Relaxed point defects in Sn3O4 (P21/c)

Each is one defect in a periodic cell, named by the atoms that it adds and removes. Nearby atoms may have rearranged, and its site needn't be the most stable one. Unless it was free, the lattice is the bulk crystal's, which may come from another functional.

Cr in place of one Sn atom (CrO32Sn23, atomic moments summing to 1.8 μB), loosely relaxed in r2SCAN+rVV10:
56
Lattice="0 -9.6865 0 7.6651 -4.8433 5.7166 -8.6182 -4.8433 5.745" pbc="T T T"
O 0.601 -8.304 1.183
O 0.719 -3.427 1.315
O -0.78 -10.612 1.504
O -0.937 -5.834 1.543
Sn -0.201 -12.087 2.847
O -2.13 -8.167 2.828
Sn -0.256 -7.31 2.824
O 1.621 -6.449 2.818
O -2.099 -3.258 2.829
O 1.704 -11.264 2.902
Sn 2.301 -4.865 3.999
Sn -5.816 -9.69 4.06
Sn 2.352 -9.682 4.072
O 0.453 -8.743 4.135
Sn -5.906 -4.773 4.12
O 0.439 -3.881 4.151
O -1.149 -11.124 4.412
O -1.152 -6.312 4.416
Sn -3.023 -12.088 4.528
Sn -3.04 -7.248 4.511
Sn 5.129 -12.14 4.573
Sn 5.164 -7.164 4.587
O 5.891 -13.725 5.659
O -2.356 -13.642 5.731
O -6.748 -10.602 5.723
O 1.414 -10.562 5.749
Sn -8.615 -9.685 5.742
Sn -0.475 -9.685 5.727
O -2.364 -8.808 5.704
O 5.801 -8.767 5.731
O 1.408 -5.727 5.724
Sn -0.475 -4.842 5.728
O -6.839 -5.646 5.796
Sn -6.113 -12.205 6.868
Sn 2.091 -12.121 6.943
Sn 2.074 -7.281 6.927
Sn -6.074 -7.231 6.88
O 0.204 -13.058 7.039
O 0.2 -8.244 7.041
O -1.388 -15.488 7.305
Sn 4.96 -14.596 7.335
O -1.401 -10.626 7.319
Sn -3.301 -9.688 7.382
Sn 4.867 -9.677 7.394
Sn -3.25 -14.504 7.457
O 1.15 -16.112 8.626
O -2.57 -12.92 8.637
Sn -0.692 -12.059 8.63
O 1.182 -11.203 8.628
O -2.651 -8.106 8.551
Sn -0.748 -7.282 8.607
O -0.012 -13.535 9.912
O -0.166 -8.759 9.947
O -1.665 -15.943 10.141
O -1.549 -11.064 10.27
Cr -0.95 -9.684 11.457

Cr in place of one Sn atom (CrO32Sn23, charge -2, atomic moments summing to 3.1 μB), relaxed in r2SCAN+rVV10:
56
Lattice="0 -9.6865 0 7.6651 -4.8433 5.7166 -8.6182 -4.8433 5.745" pbc="T T T"
O 0.651 -8.273 1.264
O 0.72 -3.426 1.322
O -0.87 -10.653 1.517
O -0.944 -5.819 1.548
Sn -0.235 -12.079 2.833
O -2.116 -8.181 2.819
Sn -0.247 -7.304 2.825
O -2.11 -3.312 2.832
O 1.66 -11.229 2.918
O 1.623 -6.395 2.867
Sn 2.32 -4.823 4.041
Sn -5.789 -9.677 4.111
Sn 2.36 -9.671 4.101
O 0.461 -8.725 4.167
Sn -5.87 -4.785 4.168
O 0.437 -3.864 4.158
O -1.169 -11.134 4.421
O -1.158 -6.306 4.41
Sn -3.053 -12.1 4.502
Sn 5.104 -12.142 4.519
Sn -3.051 -7.249 4.472
Sn 5.156 -7.17 4.521
O 5.859 -13.672 5.662
O -2.346 -13.64 5.717
O -6.757 -10.61 5.748
Sn -0.474 -9.684 5.727
O -2.348 -8.783 5.696
O 5.811 -8.759 5.707
O 1.399 -5.729 5.738
Sn -0.474 -4.842 5.728
O 1.399 -10.586 5.758
O -6.808 -5.698 5.792
Sn -6.103 -12.2 6.933
Sn -6.053 -7.225 6.937
O 0.211 -13.064 7.046
Sn 2.104 -12.119 6.982
O 0.22 -8.233 7.031
Sn 2.105 -7.27 6.952
O -1.387 -15.505 7.297
Sn 4.924 -14.585 7.287
O -1.407 -10.644 7.287
Sn 4.841 -9.693 7.342
Sn -3.27 -14.547 7.412
Sn -3.306 -9.699 7.355
O -2.608 -8.14 8.538
O 1.161 -16.057 8.622
O -2.571 -12.975 8.586
Sn -0.702 -12.067 8.629
O 1.168 -11.189 8.636
Sn -0.714 -7.29 8.622
O -0.004 -13.55 9.907
O -0.077 -8.717 9.935
O -1.667 -15.945 10.134
O -1.6 -11.094 10.188
Sn -0.95 -14.528 11.459
Cr -0.951 -9.684 11.457

Cr in place of one Sn atom (CrO32Sn23, charge -1, atomic moments summing to 2.7 μB), relaxed in r2SCAN+rVV10:
56
Lattice="0 -9.6865 0 7.6651 -4.8433 5.7166 -8.6182 -4.8433 5.745" pbc="T T T"
O 0.637 -8.273 1.251
O 0.712 -3.427 1.314
O -0.851 -10.649 1.529
O -0.938 -5.817 1.554
Sn -0.229 -12.083 2.837
O -2.128 -8.156 2.839
Sn -0.245 -7.304 2.823
O 1.633 -6.415 2.845
O 1.681 -11.262 2.897
O -2.118 -3.288 2.851
Sn 2.306 -4.835 4.004
Sn -5.806 -9.684 4.074
Sn 2.339 -9.681 4.056
Sn -5.896 -4.784 4.119
O 0.431 -3.872 4.149
O 0.449 -8.732 4.154
O -1.157 -11.139 4.431
O -1.146 -6.31 4.421
Sn -3.034 -12.098 4.538
Sn -3.034 -7.246 4.516
Sn 5.126 -12.138 4.569
Sn 5.175 -7.163 4.566
O -2.363 -13.659 5.729
O 5.847 -13.699 5.675
O -6.743 -10.592 5.731
O 1.413 -10.566 5.743
Sn -0.474 -9.685 5.727
O -2.362 -8.804 5.712
O 5.795 -8.776 5.723
O 1.415 -5.711 5.725
Sn -0.474 -4.842 5.727
O -6.795 -5.67 5.779
Sn -6.123 -12.206 6.888
Sn 2.086 -12.124 6.938
Sn 2.086 -7.271 6.917
Sn -6.073 -7.231 6.884
O 0.198 -13.059 7.034
O 0.209 -8.231 7.024
O -1.378 -15.497 7.305
Sn 4.948 -14.585 7.335
O -1.398 -10.637 7.301
Sn -3.288 -9.689 7.399
Sn 4.858 -9.685 7.38
Sn -3.254 -14.534 7.45
O 1.17 -16.081 8.604
O -2.581 -12.954 8.609
Sn -0.703 -12.066 8.632
O 1.18 -11.213 8.615
O -2.629 -8.108 8.557
Sn -0.719 -7.286 8.617
O -0.01 -13.552 9.9
O -0.097 -8.72 9.925
O -1.66 -15.943 10.14
O -1.586 -11.097 10.203
Sn -0.95 -14.528 11.458
Cr -0.951 -9.685 11.458

Cr in place of one Sn atom (CrO32Sn23, charge +1, atomic moments summing to 2.6 μB), loosely relaxed in r2SCAN+rVV10:
56
Lattice="0 -9.6865 0 7.6651 -4.8433 5.7166 -8.6182 -4.8433 5.745" pbc="T T T"
O 0.711 -8.247 1.305
O 0.695 -3.373 1.281
O -0.903 -10.641 1.575
O -0.914 -5.791 1.58
Sn -0.21 -7.253 2.85
Sn -0.266 -2.452 2.834
O 1.665 -11.202 2.865
O -2.061 -8.178 2.889
O 1.66 -6.38 2.872
O -2.143 -3.292 2.859
Sn -5.819 -4.798 4.048
Sn 2.338 -4.818 4.05
Cr 1.933 -9.932 4.073
Sn -5.812 -9.685 4.055
O 0.45 -3.862 4.148
O 0.564 -8.729 4.185
O -1.123 -11.122 4.43
Sn 5.084 -12.063 4.523
Sn 5.105 -7.264 4.507
Sn -3.009 -7.242 4.532
O -1.102 -6.342 4.464
Sn -3.025 -12.078 4.563
Sn -0.463 -14.525 5.732
O -2.359 -13.663 5.718
O 5.779 -13.616 5.715
O -6.732 -10.56 5.746
O 1.449 -10.548 5.719
O -2.377 -8.806 5.734
O 5.772 -8.809 5.713
O -6.738 -5.717 5.723
O 1.431 -5.692 5.741
Sn -0.505 -9.673 5.758
Sn -6.038 -12.108 6.933
Sn -6.043 -7.285 6.854
Sn 2.089 -7.274 6.909
O 0.216 -13.06 7.019
Sn 2.109 -12.15 6.953
O 0.202 -8.227 7.012
O -1.404 -15.491 7.296
O -1.418 -10.651 7.31
Sn -3.277 -14.539 7.411
Sn 4.878 -14.535 7.395
Sn -3.303 -9.691 7.425
Sn 4.848 -9.706 7.394
Sn -0.728 -16.942 8.591
O 1.158 -16.075 8.592
O -2.576 -12.994 8.589
Sn -0.708 -12.097 8.6
O 1.165 -11.195 8.57
O -2.623 -8.119 8.588
O -0.013 -13.538 9.901
O -0.045 -8.714 9.876
O -1.65 -15.971 10.164
O -1.66 -11.132 10.169
Sn -0.958 -19.357 11.45
Sn -0.954 -14.525 11.452

Cr in place of one Sn atom (CrO32Sn23, charge +2, atomic moments summing to 1.8 μB), loosely relaxed in r2SCAN+rVV10:
56
Lattice="0 -9.6865 0 7.6651 -4.8433 5.7166 -8.6182 -4.8433 5.745" pbc="T T T"
O 0.727 -8.256 1.303
O 0.715 -3.385 1.292
O -0.903 -10.653 1.565
O -0.901 -5.802 1.583
Sn -0.263 -2.448 2.838
O 1.66 -11.196 2.861
O -2.063 -8.188 2.889
Sn -0.205 -7.266 2.853
O 1.668 -6.391 2.871
O -2.146 -3.295 2.86
Sn 2.338 -4.818 4.043
Cr 1.956 -9.927 4.08
Sn -5.824 -9.69 4.066
Sn -5.832 -4.806 4.062
O 0.451 -3.859 4.15
O 0.568 -8.724 4.196
O -1.145 -11.114 4.427
Sn -3.025 -12.076 4.541
Sn 5.083 -12.066 4.535
Sn -3 -7.253 4.519
Sn 5.109 -7.271 4.528
O -1.122 -6.329 4.454
Sn -0.469 -14.519 5.727
O -2.366 -13.641 5.715
O 5.785 -13.609 5.724
O -6.729 -10.577 5.737
O 1.438 -10.559 5.722
O -2.373 -8.79 5.741
O 5.786 -8.804 5.732
O -6.739 -5.733 5.715
O 1.419 -5.701 5.726
Sn -0.497 -9.676 5.755
Sn -6.042 -12.105 6.938
Sn 2.096 -12.149 6.941
Sn -6.043 -7.277 6.875
Sn 2.074 -7.267 6.899
O 0.213 -13.065 7.024
O 0.203 -8.231 7.021
O -1.423 -15.492 7.285
O -1.432 -10.647 7.308
Sn -3.27 -14.512 7.397
Sn 4.885 -14.548 7.385
Sn -3.299 -9.674 7.418
Sn 4.868 -9.72 7.398
Sn -0.73 -16.935 8.59
O 1.162 -16.056 8.582
O -2.579 -13 8.602
Sn -0.709 -12.093 8.6
O 1.172 -11.186 8.566
O -2.628 -8.125 8.601
O -0.004 -13.537 9.904
O -0.037 -8.709 9.876
O -1.656 -15.961 10.156
O -1.667 -11.124 10.16
Sn -0.959 -19.36 11.449
Sn -0.95 -14.529 11.458

Cr in place of one Sn atom (CrO32Sn23, charge -4, atomic moments summing to 3.4 μB), loosely relaxed in r2SCAN+rVV10:
56
Lattice="0 -9.6865 0 7.6651 -4.8433 5.7166 -8.6182 -4.8433 5.745" pbc="T T T"
Sn -0.007 -4.821 0.018
O 0.692 -8.227 1.271
O 0.737 -3.387 1.326
O -0.953 -5.831 1.545
O -0.891 -10.63 1.588
O -2.131 -8.161 2.845
O 1.59 -6.296 2.842
O -2.023 -3.34 2.833
Sn -0.156 -12.079 2.901
O 1.685 -11.153 2.918
Sn -0.232 -7.285 2.857
Sn -5.816 -9.688 4.126
Sn 2.484 -4.937 4.132
Sn -5.76 -4.776 4.123
Cr 2.351 -9.669 4.192
O 0.455 -8.687 4.155
O 0.541 -3.839 4.23
Sn 4.411 -7.775 4.298
Sn -3.058 -12.12 4.432
O -1.185 -11.12 4.409
O -1.162 -6.266 4.414
Sn 5.05 -12.081 4.465
Sn -3.033 -7.241 4.512
Sn -0.428 -14.518 5.738
O -2.292 -13.602 5.673
O 5.817 -13.565 5.735
Sn -0.459 -9.658 5.689
O -2.355 -8.779 5.722
O 5.82 -8.726 5.701
O -6.749 -10.6 5.778
O 1.379 -10.563 5.752
O 1.426 -5.786 5.768
O -6.729 -5.723 5.767
Sn 2.165 -7.392 6.926
Sn -6.011 -12.199 7.038
Sn 2.051 -12.061 6.956
O 0.222 -8.239 7.042
Sn -6.017 -7.204 7.044
O 0.204 -13.08 7.099
O -1.424 -15.521 7.244
O -1.399 -10.672 7.245
Sn 4.872 -14.578 7.316
Sn -3.337 -14.524 7.299
Sn 4.832 -9.651 7.285
Sn -3.269 -9.751 7.429
O -2.603 -13.057 8.54
Sn -0.699 -16.915 8.592
O 1.144 -16.003 8.587
O -2.554 -8.167 8.571
Sn -0.784 -12.08 8.66
O 1.146 -11.18 8.65
O -0.021 -13.543 9.925
O 0.034 -8.635 9.92
O -1.667 -15.945 10.136
O -1.647 -11.017 10.096
Sn -0.958 -9.697 11.421

Cr in place of one Sn atom (CrO32Sn23, charge -3, atomic moments summing to 3.8 μB), loosely relaxed in r2SCAN+rVV10:
56
Lattice="0 -9.6865 0 7.6651 -4.8433 5.7166 -8.6182 -4.8433 5.745" pbc="T T T"
Sn -0.009 -4.819 0.018
O 0.659 -8.224 1.254
O 0.716 -3.371 1.302
O -0.889 -10.628 1.599
O -0.915 -5.813 1.58
O 1.623 -6.333 2.829
Sn -0.146 -12.065 2.898
O 1.707 -11.169 2.896
O -2.13 -8.153 2.854
Sn -0.228 -7.294 2.871
O -2.032 -3.307 2.86
Sn -5.82 -9.675 4.107
Cr 2.38 -9.657 4.131
Sn 2.441 -4.907 4.091
Sn -5.801 -4.813 4.084
O 0.474 -8.681 4.161
O 0.522 -3.845 4.208
Sn 4.495 -7.769 4.319
O -1.148 -11.12 4.432
O -1.171 -6.265 4.418
Sn -3.017 -12.081 4.481
Sn 5.06 -12.07 4.509
Sn -3.036 -7.256 4.531
Sn -0.455 -14.511 5.728
O -2.331 -13.614 5.689
O 5.795 -13.594 5.738
O 1.417 -10.544 5.743
Sn -0.431 -9.654 5.7
O -2.35 -8.796 5.733
O 5.77 -8.785 5.727
O 1.408 -5.759 5.743
O -6.747 -10.592 5.763
O -6.72 -5.708 5.757
Sn 2.042 -12.082 6.912
Sn 2.132 -7.34 6.892
Sn -6.056 -12.215 6.985
O 0.22 -8.222 7.042
Sn -6.021 -7.225 7.009
O 0.187 -13.075 7.071
O -1.416 -15.503 7.267
Sn 4.873 -14.58 7.345
Sn -3.338 -14.545 7.338
O -1.382 -10.655 7.261
Sn -3.246 -9.724 7.449
Sn 4.877 -9.68 7.388
O -2.61 -13.035 8.536
Sn -0.701 -16.909 8.6
O 1.169 -16.028 8.585
Sn -0.779 -12.084 8.646
O 1.15 -11.213 8.625
O -2.571 -8.13 8.588
O -0.039 -13.558 9.906
O 0.008 -8.656 9.905
O -1.656 -11.054 10.105
O -1.662 -15.946 10.155
Sn -0.975 -9.712 11.418
